Relaxed crystal structures

Y3GaGe (Pmc21), relaxed in r2SCAN:
{"group": "Pmc2_1", "cell": {"a": 4.319, "b": 7.61, "c": 7.583}, "sites": [["Y", "2a", 0, 0.7497, 0], ["Y", "2b", 0.5, 0.9254, 0.6769], ["Y", "2b", 0.5, 0.5743, 0.3271], ["Ga", "2a", 0, 0.1309, 0.884], ["Ge", "2a", 0, 0.3727, 0.1241]]}

Y3GaGe (Pnma), relaxed in r2SCAN:
{"group": "Pnma", "cell": {"a": 11.417, "b": 4.213, "c": 11.097}, "sites": [["Y", "4c", 0.3822, 0.25, 0.4392], ["Y", "4c", 0.0561, 0.25, 0.3625], ["Y", "4c", 0.2202, 0.25, 0.6991], ["Ge", "4c", 0.4895, 0.25, 0.6852], ["Ga", "4c", 0.3089, 0.25, -0.0033]]}

Y3GaGe (Cmmm), relaxed in r2SCAN:
{"group": "Cmmm", "cell": {"a": 10.756, "b": 10.733, "c": 4.315}, "sites": [["Y", "4e", 0.25, 0.25, 0], ["Y", "4j", 0, 0.1764, 0.5], ["Y", "4h", 0.3262, 0, 0.5], ["Ga", "4g", 0.1205, 0, 0], ["Ge", "4i", 0, 0.3795, 0]]}

Y3GaGe (Pnma), relaxed in r2SCAN:
{"group": "Pnma", "cell": {"a": 7.563, "b": 8.674, "c": 7.602}, "sites": [["Y", "4c", -0.0012, 0.25, 0.0039], ["Y", "8d", 0.6748, -0.0028, 0.1754], ["Ga", "4c", 0.8822, 0.25, 0.3806], ["Ge", "4c", 0.1222, 0.25, 0.6222]]}

Lu3GaGe (Pmc21), relaxed in r2SCAN:
{"group": "Pmc2_1", "cell": {"a": 4.186, "b": 7.379, "c": 7.359}, "sites": [["Lu", "2a", 0, 0.7494, 0], ["Lu", "2b", 0.5, 0.9263, 0.6765], ["Lu", "2b", 0.5, 0.5751, 0.326], ["Ga", "2a", 0, 0.1285, 0.8807], ["Ge", "2a", 0, 0.3745, 0.1258]]}

Y3GaSi (Pmc21), relaxed in r2SCAN:
{"group": "Pmc2_1", "cell": {"a": 4.305, "b": 7.576, "c": 7.554}, "sites": [["Y", "2a", 0, 0.7496, 0], ["Y", "2b", 0.5, 0.9232, 0.6784], ["Y", "2b", 0.5, 0.5716, 0.3268], ["Ga", "2a", 0, 0.1339, 0.8868], ["Si", "2a", 0, 0.371, 0.1223]]}
